Relaxed structures: amorphous Al60Si40 oxynitride with 50% N

A learned potential made each cell by melting and quenching, and DFT then relaxed it at 0 K.

A cell of the glass, with its volume free (Al25N29O28Si17), relaxed in r2SCAN+rVV10:
99
Lattice="10.4589 0 0 0 10.4589 0 0 0 10.4589" pbc="T T T"
O 5.916 7.735 0.076
N 1.389 3.852 0.217
N 7.556 1.303 0.258
O 3.622 8.829 0.417
Al 5.696 1.843 0.577
Si 0.622 7.502 0.693
O 3.91 2.267 0.891
O 6.483 3.476 1.045
N 9.464 7.405 1.065
Al 1.066 10.392 1.078
O 9.386 2.574 1.285
Si 8.963 5.807 1.33
O 3.545 5.72 1.352
Si 8.69 1.106 1.491
N 9.789 10.316 1.531
N 5.349 0.174 1.585
Al 0.332 3.539 1.721
Al 6.233 7.29 1.763
N 7.357 5.863 1.958
O 1.585 7.79 1.97
O 7.174 8.812 2.082
Al 8.977 8.788 2.091
N 2.438 0.014 2.217
Al 3.863 1.121 2.209
Al 3.155 8.627 2.195
O 10.179 5.155 2.349
Si 6.584 4.415 2.459
Si 6.473 10.169 2.759
N 7.706 0.903 2.949
Si 3.888 5.855 2.914
N 4.748 7.428 2.952
O 5.106 4.725 3.123
N 1.068 3.127 3.315
N 7.617 3.659 3.553
Al 1.003 4.932 3.847
O 9.037 8.683 3.837
Si 2.484 0.147 3.936
N 2.53 5.957 3.957
N 3.934 1.115 4.054
O 2.896 8.984 4.071
Si 7.693 2.076 4.181
N 6.048 9.699 4.394
N 0.936 0.525 4.519
Si 0.527 2.189 4.589
Al 5.197 7.948 4.761
Al 10.262 9.601 4.782
O 9.256 2.356 4.886
Al 8.699 4.287 4.887
Al 2.315 7.525 4.924
Al 7.725 8.95 5.094
Si 5.221 0.715 5.155
N 10.283 5.047 5.229
N 6.561 1.814 5.436
O 0.788 8.298 5.449
O 6.83 7.451 5.572
O 1.184 2.732 5.973
N 8.968 9.847 6.035
N 3.848 7.638 6.092
O 7.488 4.568 6.223
N 4.468 0.193 6.552
O 3.334 4.746 6.817
Al 6.748 3.063 6.903
Si 0.019 5.415 6.863
Al 7.494 6.272 6.886
Al 10.437 7.877 6.997
O 1.346 6.553 7.072
Al 3.994 9.095 7.218
Al 3.14 6.377 7.25
N 9.25 6.551 7.256
O 5.025 2.91 7.429
Si 9.343 10.439 7.541
Si 0.969 2.556 7.559
N 0.082 1.152 7.924
Al 4.333 1.296 7.923
Si 3.674 3.685 7.917
N 0.393 4.177 8.058
N 2.645 2.293 8.196
O 6.313 6.311 8.179
O 10.319 9.188 8.156
O 2.551 9.331 8.279
O 7.942 10.393 8.373
N 7.514 2.709 8.538
O 5.176 8.775 8.542
Al 1.132 10.326 8.829
N 3.678 6.697 9.02
Si 7.15 1.145 9.086
Si 5.338 7.204 9.062
N 5.405 0.848 9.377
O 3.767 4.094 9.485
Al 2.592 8.091 9.62
Si 0.287 4.809 9.701
N 1.189 6.37 10.004
O 1.635 0.942 10.206
Al 2.566 2.522 10.163
Al 8.066 3.263 10.293
Al 2.821 5.357 10.324
O 1.078 8.957 10.337
Al 5.14 9.609 10.312
N 9.15 4.816 10.372

A cell of the glass, with its volume free (Al26N28O29Si16), relaxed in r2SCAN+rVV10:
99
Lattice="10.2439 0 0 0 10.2439 0 0 0 10.2439" pbc="T T T"
N 4.72 4.572 0.096
O 2.21 4.925 0.315
Al 1.187 0.043 0.394
O 0.9 1.845 0.708
Si 5.963 5.758 0.664
O 2.681 7.564 0.691
O 0.042 8.877 0.834
Al 7.109 0.873 1.006
O 7.288 4.907 0.994
N 8.528 2.016 1.082
Al 0.689 5.518 1.127
N 5.758 2.106 1.171
N 5.178 8.954 1.439
Al 3.379 4.379 1.646
O 2.361 0.136 1.847
Al 8.311 3.76 1.775
N 10.109 4.081 1.783
Si 0.763 2.733 2.143
Al 3.691 7.439 2.082
N 5.354 6.432 2.167
O 0.36 6.803 2.253
O 8.205 7.925 2.26
Si 9.791 8.153 2.296
O 2.351 3.06 2.405
Al 4.1 10.084 2.393
Al 6.475 7.951 2.52
O 7.401 0.197 2.631
O 2.752 5.807 2.745
Si 5.725 2.567 2.788
N 4.589 3.789 3.017
Al 8.578 1.425 3.252
N 7.344 3.036 3.396
O 5.166 1.021 3.463
N 0.109 1.881 3.457
N 3.325 8.648 3.461
O 0.132 9.194 3.538
Al 1.882 9.899 3.526
Al 5.243 5.366 3.747
Al 3.143 2.91 4.105
Al 6.538 10.153 4.252
Si 2.343 5.743 4.382
N 6.112 8.31 4.35
N 2.705 1.024 4.577
Al 0.195 3.186 4.748
N 6.756 5.594 4.749
Si 7.667 4.15 4.814
N 9.276 4.55 4.797
N 8.194 0.563 4.949
N 1.833 4.158 4.899
Al 4.241 7.957 4.89
O 1.23 6.737 4.95
N 3.952 5.933 5.086
Al 9.429 9.327 5.225
Si 7.088 7.214 5.418
N 8.761 7.611 5.4
Al 9.889 6.148 5.485
N 4.321 3.056 5.566
Al 4.234 1.277 5.779
O 5.897 0.65 5.973
Al 1.739 0.957 6.118
Si 7.369 1.41 6.203
N 7.328 3.124 6.264
Si 4.161 4.512 6.353
O 3.844 8.674 6.374
O 0.301 10.197 6.353
N 0.736 2.51 6.536
Si 1.488 4.085 6.692
N 6.399 7.434 6.998
O 0.289 5.176 7.117
O 3.163 0.874 7.175
O 5.393 4.839 7.361
O 8.165 0.899 7.541
N 2.872 4.499 7.522
Al 9.924 1.392 7.572
Al 4.783 7.942 7.594
Si 6.798 4.056 7.653
N 7.841 5.299 8.136
Si 7.35 6.948 8.347
N 8.62 8.05 8.532
Al 9.53 4.873 8.592
Al 3.757 0.475 8.744
O 3.641 6.984 8.663
O 1.208 7.785 8.668
O 4.847 9.268 8.849
Al 8.407 9.815 8.803
O 6.466 2.982 8.86
O 9.682 3.121 8.937
N 10.014 0.533 9.232
Al 3.325 5.197 9.154
O 4.076 2.005 9.435
Si 2.568 8.029 9.419
O 2.514 9.73 9.533
Al 9.999 7.684 9.563
N 6.27 7.109 9.81
O 10.003 5.951 9.915
Si 5.287 2.917 10.006
N 7.079 9.944 9.953
Si 9.676 1.98 10.119
Si 5.889 8.811 10.136

A cell of the glass, with its volume free (Al25N29O28Si17), relaxed in r2SCAN+rVV10:
99
Lattice="10.2599 0 0 0 10.2599 0 0 0 10.2599" pbc="T T T"
N 0.195 8.403 0.046
O 9.492 1.023 0.074
N 6.207 4.379 0.084
Al 8.614 8.335 0.321
Al 4.601 5.205 0.551
Al 1.237 7.032 0.616
O 0.754 2.757 0.716
N 3.381 3.914 0.741
N 7.328 7.13 0.681
O 2.933 9.039 0.943
Si 5.814 7.799 1.025
Al 0.252 10.074 1.106
O 7.016 1.114 1.232
N 8.3 3.665 1.158
Al 7.395 5.415 1.304
N 4.525 6.776 1.337
Al 6.573 2.925 1.383
Si 9.854 3.237 1.785
O 8.803 9.471 1.765
Al 3.45 2.739 2.125
O 0.097 4.73 2.201
O 5.991 8.846 2.294
N 3.967 0.942 2.379
N 1.434 6.995 2.45
Si 3.062 9.835 2.356
Al 7.31 10.049 2.477
N 1.314 10.132 2.675
N 5.35 3.1 2.785
Al 3.391 6.802 2.761
O 9.765 2.119 2.965
N 6.639 5.466 2.995
Si 0.29 5.955 3.204
N 2.175 2.945 3.431
O 9.088 6.712 3.366
N 3.441 8.529 3.463
Al 5.201 1.43 3.606
Al 1.049 1.515 3.632
Al 1.528 8.515 3.628
Si 5.333 4.609 3.694
N 3.702 5.257 3.723
N 6.589 0.265 4.067
Si 7.629 6.308 4.1
Al 5.418 8.727 4.152
Si 2.373 4.33 4.36
O 6.761 7.59 4.614
N 1.001 5.418 4.671
O 0.59 8.358 5.092
N 8.222 5.113 5.23
O 1.183 0.885 5.31
O 4.67 1.627 5.314
N 5.574 4.314 5.376
O 4.511 9.206 5.604
Al 7.301 0.68 5.673
Al 9.94 4.746 5.732
O 2.682 3.609 5.917
O 0.064 3.093 6.109
Al 4.371 3.205 6.107
Si 7.092 4.188 6.076
Al 0.228 9.876 6.113
O 8.915 0.384 6.216
Si 4.452 0.303 6.376
N 7.418 2.48 6.433
Al 0.949 7.216 6.49
Al 1.633 2.124 6.622
O 2.571 6.756 6.874
N 6.05 0.253 7.238
N 3.134 0.949 7.229
Al 9.221 2.154 7.164
N 9.951 5.91 7.26
O 0.611 8.762 7.433
N 7.152 4.859 7.713
O 5.127 7.586 7.733
O 0.392 1.254 7.832
Si 6.397 1.88 7.769
O 7.775 7.696 7.79
N 4.962 2.899 7.89
Si 8.26 6.199 7.857
Si 3.65 7.044 8.031
Al 6.401 8.732 8.296
Si 3.59 1.906 8.557
Al 5.529 4.595 8.577
N 2.187 2.925 8.718
N 9.753 3.39 8.75
Si 0.008 5.039 8.789
O 2.911 8.397 8.842
N 3.909 5.491 8.907
Al 1.237 9.206 8.979
N 7.42 2.042 9.062
Si 0.653 2.034 9.439
O 8.82 5.677 9.415
Al 8.038 3.803 9.516
O 7.754 9.579 9.491
Si 2.597 4.396 9.609
O 4.268 0.981 9.678
N 1.307 5.548 9.731
O 1.455 0.485 9.898
Al 3.888 9.557 9.892
O 5.463 8.792 9.957
Si 7.901 0.829 10.087

A cell of the glass, with its volume free (Al26N28O29Si16), relaxed in r2SCAN+rVV10:
99
Lattice="10.3284 0 0 0 10.3284 0 0 0 10.3284" pbc="T T T"
Al 5.899 2.78 0.005
N 8.583 5.054 0.015
Si 5.197 5.876 0.008
O 6.51 6.853 0.015
Al 9.652 0.833 0.738
Si 1.407 2.202 0.658
Si 8.609 3.424 0.65
O 5.751 4.473 0.735
Si 7.947 6.469 0.716
N 1.162 0.484 0.839
N 10.097 2.647 0.838
N 8.841 7.954 0.788
Al 4.634 0.049 0.904
O 4.052 6.448 0.988
O 0.421 6.13 1.248
O 5.562 1.55 1.261
Si 0.26 7.765 1.363
O 8.158 0.436 1.581
O 2.256 2.905 1.932
Al 7.699 9.099 1.904
O 5.892 9.338 1.851
N 7.803 3.333 2.299
O 7.488 6.132 2.296
O 3.505 9.853 2.256
Al 6.467 4.638 2.435
Al 1.734 10.059 2.416
Al 6.954 1.603 2.456
Al 0.68 5.191 2.643
Al 3.795 6.146 2.698
N 0.834 8.508 2.755
O 2.144 6.004 3.322
Al 4.779 9.138 3.271
Si 1.789 2.635 3.52
N 4.982 4.935 3.467
N 1.257 1.028 3.61
N 0.31 3.645 3.636
N 8.012 8.637 3.626
O 4.549 7.475 3.719
Al 8.853 2.773 3.817
O 5.729 2.16 3.869
Al 8.154 6.863 3.914
N 9.873 6.15 3.964
N 7.994 1.13 4.065
Al 1.012 7.331 4.104
Al 4.789 3.465 4.574
N 2.995 3.02 4.686
Si 8.37 9.871 4.738
O 4.861 10.181 4.716
Al 5.314 6.213 4.842
Si 10.088 4.751 4.927
Al 6.348 0.951 5.029
Si 0.888 0.543 5.172
N 7.1 6.076 5.153
N 8.749 3.781 5.507
N 9.904 9.869 5.46
O 2.147 9.831 5.594
O 1.65 7.425 5.741
O 0.859 5.04 6
N 7.158 9.959 6.013
O 4.085 6.223 6.148
Al 3.798 10.266 6.114
N 0.91 1.96 6.177
N 5.76 3.901 6.211
Si 7.301 4.717 6.155
Si 2.513 2.62 6.29
Al 2.34 5.774 6.513
Al 9.764 2.774 6.931
Si 1.975 8.565 6.915
N 3.537 1.446 7.05
O 3.645 8.795 7.098
N 2.747 4.045 7.331
Al 9.708 10.097 7.271
O 8.874 1.368 7.48
Si 6.989 9.139 7.493
Al 4.432 7.218 7.622
O 6.026 7.865 7.582
Al 4.666 4.041 7.744
O 7.906 5.094 7.664
O 8.592 8.711 7.808
O 2.407 6.976 7.975
N 0.949 9.396 7.994
N 10.276 3.906 8.286
O 6.624 10.251 8.639
Si 1.628 3.838 8.711
Si 9.182 5.137 8.699
O 4.765 5.706 8.75
O 10.002 6.601 8.738
Si 3.603 1.582 8.818
Al 7.907 1.055 8.941
N 4.779 2.767 9.01
Al 9.697 8.452 9.255
N 2.065 2.339 9.406
Al 1.383 6.601 9.463
O 9.278 10.308 9.569
N 3.627 0.106 9.708
Al 1.844 9.822 9.699
O 1.95 5.011 9.763
N 7.645 2.497 9.957
N 1.083 8.216 10.278
